Relaxed structures: P-4m2 AlInP2(100) [zincblende (110)] on Pnma SrZrO3(010)

3 cells of AlInP2(100) on 2 of SrZrO3(010), with [001] along [001]; the film is strained by +1.7% and −2.9% in the plane and +0.1% along its normal. The learned potential PET-MAD placed the film on the substrate, for up to three pairs of terminations. DFT then relaxed up to 6 Å on each side of the interface, with the rest of the substrate held and the rest of the film rigid, and the same atoms of each slab alone.

The interface (15 Al, 15 In, 60 O, 30 P, 20 Sr and 20 Zr atoms), relaxed in r2SCAN+rVV10:
160
Lattice="5.782 0 0 0 11.6516 0 0 0 53.76" pbc="T T F"
O 3.272 2.736 7.438
O 5.402 5.648 7.437
O 3.272 8.562 7.438
O 5.402 11.474 7.437
Sr 3.007 0.238 7.582
Sr 5.671 3.154 7.586
Sr 3.007 6.064 7.582
Sr 5.671 8.98 7.586
O 1.163 1.737 9.184
O 1.73 4.651 9.183
O 1.163 7.563 9.184
O 1.73 10.476 9.183
Zr 0.014 0.02 9.438
Zr 2.879 2.931 9.438
Zr 0.014 5.846 9.438
Zr 2.879 8.757 9.438
O 4.058 1.171 9.739
O 4.616 4.085 9.74
O 4.058 6.997 9.739
O 4.616 9.91 9.74
O 0.414 0.118 11.535
Sr 5.761 2.729 11.549
O 2.478 3.032 11.535
Sr 2.914 5.641 11.548
O 0.414 5.944 11.535
Sr 5.761 8.555 11.549
O 2.478 8.858 11.535
Sr 2.914 11.466 11.548
O 4.118 1.238 13.26
O 4.555 4.151 13.26
O 4.118 7.064 13.26
O 4.555 9.977 13.26
Zr 0 0 13.573
Zr 2.891 2.913 13.573
Zr 0 5.826 13.573
Zr 2.891 8.739 13.573
O 1.227 1.675 13.886
O 1.664 4.588 13.886
O 1.227 7.5 13.886
O 1.664 10.413 13.886
Sr 2.855 0.178 15.624
O 3.312 2.806 15.624
Sr 0.036 3.091 15.624
O 5.361 5.718 15.624
Sr 2.855 6.004 15.624
O 3.312 8.631 15.624
Sr 0.036 8.917 15.624
O 5.361 11.544 15.624
O 1.227 1.675 17.361
O 1.664 4.588 17.361
O 1.227 7.5 17.361
O 1.664 10.413 17.361
Zr 0 0 17.674
Zr 2.891 2.913 17.674
Zr 0 5.826 17.674
Zr 2.891 8.739 17.674
O 4.118 1.238 17.987
O 4.555 4.151 17.987
O 4.118 7.064 17.987
O 4.555 9.977 17.987
O 0.42 0.107 19.725
Sr 5.746 2.735 19.725
O 2.47 3.02 19.725
Sr 2.927 5.648 19.725
O 0.42 5.933 19.725
Sr 5.746 8.561 19.725
O 2.47 8.846 19.725
Sr 2.927 11.474 19.725
O 4.161 1.288 21.389
O 4.166 7.087 21.384
O 4.53 4.184 21.453
O 4.516 10.016 21.572
Zr 0.023 0.004 21.758
Zr 2.909 2.905 21.764
Zr 5.761 5.813 21.782
Zr 2.868 8.694 21.765
O 1.311 1.645 22.018
O 1.232 7.442 22.012
O 1.628 10.373 22.047
O 1.606 4.535 22.12
Sr 2.913 0.143 23.737
Sr 5.726 8.731 23.743
O 5.353 0.368 23.769
Sr 0.072 3 23.777
O 3.305 8.349 23.751
O 3.394 2.874 23.876
Sr 2.788 5.881 23.87
O 5.296 5.809 23.961
O 1.447 10.234 24.974
O 1.45 1.457 25.312
O 1.333 7.375 25.343
O 4.383 10.157 25.428
O 1.411 4.38 25.462
Zr 2.795 8.905 25.667
Zr 0.044 11.599 25.667
Zr 2.743 2.917 25.864
Zr 0.046 5.956 25.993
O 4.309 1.096 26.558
O 4.253 4.439 26.614
O 4.35 7.473 26.656
P 2.369 10.126 28.047
Al 3.539 0.61 28.123
P 1.922 6.226 28.171
P 2.158 2.487 28.338
Al 3.492 4.465 28.287
Al 3.601 7.882 28.283
In 0.756 10.117 30.028
P 4.887 0.394 30.109
P 4.819 4.373 30.247
P 4.891 8.192 30.219
In 0.581 2.404 30.265
In 0.69 6.247 30.32
P 2.187 10.147 32.148
Al 3.583 0.406 32.15
P 2.215 2.353 32.199
Al 3.536 4.305 32.225
Al 3.569 8.239 32.2
P 2.259 6.277 32.256
P 4.855 0.435 34.198
In 0.675 2.373 34.199
P 4.855 4.319 34.198
In 0.675 6.257 34.199
P 4.855 8.203 34.198
In 0.675 10.141 34.199
Al 3.563 0.424 36.2
P 2.222 2.363 36.2
Al 3.563 4.308 36.2
P 2.222 6.247 36.2
Al 3.563 8.191 36.2
P 2.222 10.131 36.2
P 4.855 0.435 38.201
In 0.675 2.373 38.201
P 4.855 4.319 38.201
In 0.675 6.257 38.201
P 4.855 8.203 38.201
In 0.675 10.141 38.201
Al 3.563 0.424 40.202
P 2.222 2.363 40.202
Al 3.563 4.308 40.202
P 2.222 6.247 40.202
Al 3.563 8.191 40.202
P 2.222 10.131 40.202
P 4.823 0.426 42.219
In 0.657 2.367 42.169
P 4.823 4.309 42.219
In 0.657 6.251 42.169
P 4.823 8.193 42.219
In 0.657 10.135 42.169
P 2.197 2.365 44.208
P 2.197 6.249 44.208
P 2.197 10.133 44.208
Al 3.541 0.424 44.264
Al 3.541 4.308 44.264
Al 3.541 8.192 44.264
In 0.246 2.366 45.752
In 0.246 6.25 45.752
In 0.246 10.134 45.752
P 4.653 0.424 46.355
P 4.653 4.308 46.355
P 4.653 8.191 46.355

The strained slab of P-4m2 AlInP2(100) [zincblende (110)] alone (15 Al, 15 In and 30 P atoms), relaxed in r2SCAN+rVV10:
60
Lattice="5.782 0 0 0 11.6516 0 0 0 32" pbc="T T F"
P 2.102 2.358 6.776
P 2.103 6.242 6.776
P 2.102 10.126 6.776
Al 3.165 0.416 7.484
Al 3.165 4.3 7.484
Al 3.165 8.184 7.484
In 0.687 2.358 8.91
In 0.687 6.242 8.91
In 0.687 10.126 8.91
P 4.866 0.416 9.088
P 4.866 4.3 9.088
P 4.866 8.184 9.088
P 2.179 2.358 11.006
P 2.179 6.242 11.006
P 2.179 10.126 11.006
Al 3.537 0.416 11.071
Al 3.537 4.3 11.071
Al 3.537 8.184 11.071
P 4.844 0.417 13.043
In 0.664 2.356 13.044
P 4.844 4.301 13.043
In 0.664 6.239 13.044
P 4.844 8.185 13.043
In 0.664 10.123 13.044
Al 3.552 0.406 15.045
P 2.211 2.346 15.045
Al 3.552 4.29 15.045
P 2.211 6.229 15.045
Al 3.552 8.174 15.045
P 2.211 10.113 15.045
P 4.844 0.417 17.046
In 0.664 2.356 17.047
P 4.844 4.301 17.046
In 0.664 6.239 17.047
P 4.844 8.185 17.046
In 0.664 10.123 17.047
Al 3.552 0.406 19.048
P 2.211 2.346 19.048
Al 3.552 4.29 19.048
P 2.211 6.229 19.048
Al 3.552 8.174 19.048
P 2.211 10.113 19.048
In 0.645 2.349 21.014
In 0.645 6.233 21.014
In 0.645 10.117 21.014
P 4.812 0.408 21.064
P 4.812 4.292 21.064
P 4.812 8.176 21.064
Al 3.53 0.406 23.109
P 2.186 2.348 23.053
Al 3.53 4.29 23.109
P 2.186 6.232 23.053
Al 3.53 8.174 23.109
P 2.186 10.115 23.053
In 0.235 2.348 24.598
In 0.235 6.232 24.598
In 0.235 10.116 24.598
P 4.642 0.406 25.2
P 4.642 4.29 25.2
P 4.642 8.174 25.2

The interface (15 Al, 15 In, 60 O, 30 P, 20 Sr and 20 Zr atoms), relaxed in r2SCAN+rVV10:
160
Lattice="5.782 0 0 0 11.6516 0 0 0 53.76" pbc="T T F"
O 3.272 2.736 7.328
O 5.402 5.648 7.327
O 3.272 8.562 7.328
O 5.402 11.474 7.327
Sr 3.007 0.238 7.471
Sr 5.671 3.154 7.476
Sr 3.007 6.064 7.471
Sr 5.671 8.98 7.476
O 1.163 1.737 9.074
O 1.73 4.651 9.073
O 1.163 7.563 9.074
O 1.73 10.476 9.073
Zr 0.014 0.02 9.328
Zr 2.879 2.931 9.328
Zr 0.014 5.846 9.328
Zr 2.879 8.757 9.328
O 4.058 1.171 9.629
O 4.616 4.085 9.629
O 4.058 6.997 9.629
O 4.616 9.91 9.629
O 0.414 0.118 11.424
Sr 5.761 2.729 11.439
O 2.478 3.032 11.424
Sr 2.914 5.641 11.438
O 0.414 5.944 11.424
Sr 5.761 8.555 11.439
O 2.478 8.858 11.424
Sr 2.914 11.466 11.438
O 4.118 1.238 13.149
O 4.555 4.151 13.149
O 4.118 7.064 13.149
O 4.555 9.977 13.149
Zr 0 0 13.462
Zr 2.891 2.913 13.462
Zr 0 5.826 13.462
Zr 2.891 8.739 13.462
O 1.227 1.675 13.775
O 1.664 4.588 13.775
O 1.227 7.5 13.775
O 1.664 10.413 13.775
Sr 2.855 0.178 15.513
O 3.312 2.806 15.513
Sr 0.036 3.091 15.513
O 5.361 5.718 15.513
Sr 2.855 6.004 15.513
O 3.312 8.631 15.513
Sr 0.036 8.917 15.513
O 5.361 11.544 15.513
O 1.227 1.675 17.251
O 1.664 4.588 17.251
O 1.227 7.5 17.251
O 1.664 10.413 17.251
Zr 0 0 17.564
Zr 2.891 2.913 17.564
Zr 0 5.826 17.564
Zr 2.891 8.739 17.564
O 4.118 1.238 17.877
O 4.555 4.151 17.877
O 4.118 7.064 17.877
O 4.555 9.977 17.877
O 0.42 0.107 19.615
Sr 5.746 2.735 19.615
O 2.47 3.02 19.615
Sr 2.927 5.648 19.615
O 0.42 5.933 19.615
Sr 5.746 8.561 19.615
O 2.47 8.846 19.615
Sr 2.927 11.474 19.615
O 4.155 1.281 21.289
O 4.531 4.18 21.339
O 4.153 7.082 21.285
O 4.521 10.006 21.42
Zr 2.872 8.698 21.648
Zr 0.018 11.648 21.642
Zr 2.902 2.903 21.651
Zr 5.767 5.814 21.668
O 1.293 1.649 21.925
O 1.227 7.459 21.927
O 1.617 4.546 22.007
O 1.633 10.376 21.953
Sr 2.894 0.133 23.665
O 5.348 0.246 23.658
Sr 0.072 3.006 23.704
O 3.315 8.429 23.659
Sr 5.756 8.772 23.691
O 3.375 2.871 23.751
O 5.309 5.796 23.807
Sr 2.804 5.887 23.786
O 1.473 10.251 24.983
O 1.432 1.47 25.204
O 1.355 7.353 25.273
O 1.441 4.386 25.358
O 4.397 10.152 25.518
Zr 2.833 8.846 25.581
Zr 0.03 11.637 25.577
Zr 2.823 2.896 25.726
Zr 0.011 5.904 25.812
O 4.26 1.251 26.227
O 4.302 4.371 26.291
O 4.294 7.36 26.324
P 2.101 10.026 28.09
In 3.499 0.477 28.177
P 1.764 6.17 28.234
P 1.957 2.421 28.267
In 3.522 4.398 28.395
In 3.566 7.895 28.406
P 5.235 0.355 30.056
Al 0.832 10.066 30.093
Al 0.744 2.33 30.232
P 5.232 8.134 30.229
P 5.175 4.267 30.26
Al 0.76 6.177 30.314
In 3.7 0.345 32.125
P 2.042 2.268 32.222
In 3.611 4.224 32.236
In 3.643 8.178 32.21
P 2.024 10.099 32.176
P 2.077 6.206 32.265
P 5.186 0.362 34.206
Al 0.746 2.307 34.206
P 5.186 4.246 34.206
Al 0.746 6.191 34.206
P 5.186 8.13 34.206
Al 0.746 10.075 34.206
In 3.639 0.373 36.208
P 2.037 2.318 36.207
In 3.639 4.256 36.208
P 2.037 6.202 36.207
In 3.639 8.14 36.208
P 2.037 10.085 36.207
P 5.186 0.362 38.208
Al 0.746 2.307 38.208
P 5.186 4.246 38.208
Al 0.746 6.191 38.208
P 5.186 8.13 38.208
Al 0.746 10.075 38.208
In 3.639 0.373 40.21
P 2.037 2.318 40.21
In 3.639 4.256 40.21
P 2.037 6.202 40.21
In 3.639 8.14 40.21
P 2.037 10.085 40.21
P 5.158 0.378 42.241
Al 0.727 2.32 42.18
P 5.158 4.262 42.241
Al 0.727 6.204 42.18
P 5.158 8.146 42.241
Al 0.727 10.088 42.18
P 2.06 2.318 44.156
P 2.06 6.202 44.156
P 2.06 10.085 44.156
In 3.658 0.375 44.331
In 3.658 4.259 44.331
In 3.658 8.143 44.331
Al 0.365 2.32 45.762
Al 0.365 6.204 45.762
Al 0.365 10.088 45.762
P 5.083 0.376 46.455
P 5.083 4.26 46.455
P 5.083 8.144 46.455

The strained slab of P-4m2 AlInP2(100) [zincblende (110)] alone (15 Al, 15 In and 30 P atoms), relaxed in r2SCAN+rVV10:
60
Lattice="5.782 0 0 0 11.6516 0 0 0 32" pbc="T T F"
P 1.85 2.3 6.795
P 1.85 6.183 6.795
P 1.85 10.067 6.795
In 3.239 0.357 7.382
In 3.239 4.242 7.382
In 3.239 8.125 7.382
P 5.182 0.358 8.941
Al 0.753 2.3 8.887
P 5.182 4.242 8.941
Al 0.753 6.184 8.887
P 5.182 8.126 8.941
Al 0.753 10.068 8.887
P 2.019 2.3 10.94
P 2.019 6.184 10.94
P 2.019 10.068 10.94
In 3.632 0.358 10.97
In 3.632 4.242 10.97
In 3.632 8.126 10.97
P 5.19 0.355 12.952
Al 0.75 2.299 12.952
P 5.19 4.239 12.952
Al 0.75 6.183 12.952
P 5.19 8.123 12.952
Al 0.75 10.067 12.952
In 3.644 0.365 14.954
P 2.042 2.31 14.953
In 3.644 4.249 14.954
P 2.042 6.194 14.953
In 3.644 8.133 14.954
P 2.042 10.078 14.953
P 5.19 0.355 16.955
Al 0.75 2.299 16.955
P 5.19 4.239 16.955
Al 0.75 6.183 16.955
P 5.19 8.123 16.955
Al 0.75 10.067 16.955
In 3.644 0.365 18.957
P 2.042 2.31 18.956
In 3.644 4.249 18.957
P 2.042 6.194 18.956
In 3.644 8.133 18.957
P 2.042 10.078 18.956
Al 0.731 2.312 20.926
Al 0.731 6.196 20.926
Al 0.731 10.08 20.926
P 5.163 0.37 20.988
P 5.163 4.254 20.988
P 5.163 8.138 20.988
P 2.064 2.31 22.902
P 2.064 6.194 22.902
P 2.064 10.078 22.902
In 3.662 0.367 23.077
In 3.662 4.251 23.077
In 3.662 8.135 23.077
Al 0.369 2.313 24.509
Al 0.369 6.197 24.509
Al 0.369 10.08 24.509
P 5.087 0.369 25.201
P 5.087 4.253 25.201
P 5.087 8.137 25.201

The interface (15 Al, 15 In, 60 O, 30 P, 20 Sr and 20 Zr atoms), relaxed in r2SCAN+rVV10:
160
Lattice="5.782 0 0 0 11.6516 0 0 0 53.76" pbc="T T F"
O 4.189 1.306 7.211
O 4.484 4.22 7.206
O 4.189 7.132 7.211
O 4.484 10.046 7.206
Zr 5.714 0.023 7.484
Zr 2.957 2.938 7.484
Zr 5.714 5.849 7.484
Zr 2.957 8.763 7.484
O 1.35 1.535 7.707
O 1.542 4.449 7.708
O 1.35 7.361 7.707
O 1.542 10.275 7.708
Sr 2.829 0.134 9.327
Sr 0.061 3.045 9.326
Sr 2.829 5.96 9.327
Sr 0.061 8.871 9.326
O 3.302 2.832 9.437
O 5.373 5.742 9.437
O 3.302 8.658 9.437
O 5.373 11.568 9.437
O 1.225 1.672 11.164
O 1.665 4.585 11.165
O 1.225 7.497 11.164
O 1.665 10.411 11.165
Zr 2.884 2.901 11.495
Zr 0.005 5.813 11.496
Zr 2.884 8.727 11.495
Zr 0.005 11.639 11.496
O 4.118 1.238 11.794
O 4.555 4.151 11.794
O 4.118 7.064 11.794
O 4.555 9.977 11.794
O 0.42 0.107 13.532
Sr 5.746 2.735 13.532
O 2.47 3.02 13.532
Sr 2.927 5.648 13.532
O 0.42 5.933 13.532
Sr 5.746 8.561 13.532
O 2.47 8.846 13.532
Sr 2.927 11.474 13.532
O 4.118 1.238 15.27
O 4.555 4.151 15.27
O 4.118 7.064 15.27
O 4.555 9.977 15.27
Zr 0 0 15.583
Zr 2.891 2.913 15.583
Zr 0 5.826 15.583
Zr 2.891 8.739 15.583
O 1.227 1.675 15.896
O 1.664 4.588 15.896
O 1.227 7.5 15.896
O 1.664 10.413 15.896
Sr 2.855 0.178 17.634
O 3.312 2.806 17.634
Sr 0.036 3.091 17.634
O 5.361 5.718 17.634
Sr 2.855 6.004 17.634
O 3.312 8.631 17.634
Sr 0.036 8.917 17.634
O 5.361 11.544 17.634
O 1.227 1.675 19.372
O 1.664 4.588 19.372
O 1.227 7.5 19.372
O 1.664 10.413 19.372
Zr 0 0 19.684
Zr 2.891 2.913 19.684
Zr 0 5.826 19.684
Zr 2.891 8.739 19.684
O 4.118 1.238 19.997
O 4.555 4.151 19.997
O 4.118 7.064 19.997
O 4.555 9.977 19.997
O 0.404 0.014 21.739
Sr 5.76 2.699 21.712
O 2.446 2.963 21.684
Sr 2.931 5.614 21.715
O 0.434 6.056 21.712
Sr 5.723 8.583 21.729
Sr 2.898 11.55 21.709
O 2.477 8.875 21.801
O 4.569 4.166 23.321
O 4.12 1.226 23.435
O 4.087 7.074 23.573
O 4.59 9.885 23.638
Zr 2.923 2.954 23.753
Zr 0.027 5.828 23.827
Zr 2.862 8.743 23.759
Zr 5.769 0.016 23.87
O 1.724 4.638 23.912
O 1.244 1.674 24.058
O 1.266 7.535 24.272
O 1.712 10.402 24.267
Sr 3.015 5.872 25.639
Sr 2.893 0.394 25.724
O 3.317 2.929 25.728
Sr 5.735 3.056 25.749
O 5.365 5.453 25.709
O 5.265 11.648 25.789
Sr 0.004 9.05 25.854
O 3.534 8.347 26.489
Al 2.999 8.342 28.149
P 1.639 6.368 28.298
P 1.685 10.331 28.271
P 1.662 2.474 28.377
Al 2.705 4.462 28.993
Al 2.686 0.542 29.143
P 4.328 8.339 30.275
In 0.218 6.472 30.373
In 0.23 10.191 30.352
In 0.174 2.509 30.453
P 4.44 0.524 30.624
P 4.423 4.486 30.556
P 1.732 6.425 32.437
Al 3.133 8.347 32.395
P 1.728 10.264 32.433
Al 3.058 0.56 32.541
P 1.739 2.524 32.468
Al 3.072 4.479 32.512
P 4.39 0.582 34.471
In 0.21 2.52 34.472
P 4.39 4.465 34.471
In 0.21 6.404 34.472
P 4.39 8.349 34.471
In 0.21 10.288 34.472
Al 3.098 0.571 36.473
P 1.756 2.51 36.473
Al 3.098 4.454 36.473
P 1.756 6.394 36.473
Al 3.098 8.338 36.473
P 1.756 10.278 36.473
P 4.39 0.582 38.474
In 0.21 2.52 38.475
P 4.39 4.465 38.474
In 0.21 6.404 38.475
P 4.39 8.349 38.474
In 0.21 10.288 38.475
Al 3.098 0.571 40.476
P 1.756 2.51 40.476
Al 3.098 4.454 40.476
P 1.756 6.394 40.476
Al 3.098 8.338 40.476
P 1.756 10.278 40.476
In 0.191 2.514 42.442
In 0.191 6.398 42.442
In 0.191 10.282 42.442
P 4.358 0.572 42.493
P 4.358 4.456 42.493
P 4.358 8.34 42.493
Al 3.076 0.571 44.537
P 1.731 2.512 44.481
Al 3.076 4.455 44.537
P 1.731 6.396 44.481
Al 3.076 8.338 44.537
P 1.731 10.28 44.481
In 5.563 2.513 46.026
In 5.563 6.397 46.026
In 5.563 10.28 46.026
P 4.188 0.57 46.628
P 4.188 4.454 46.628
P 4.188 8.338 46.628
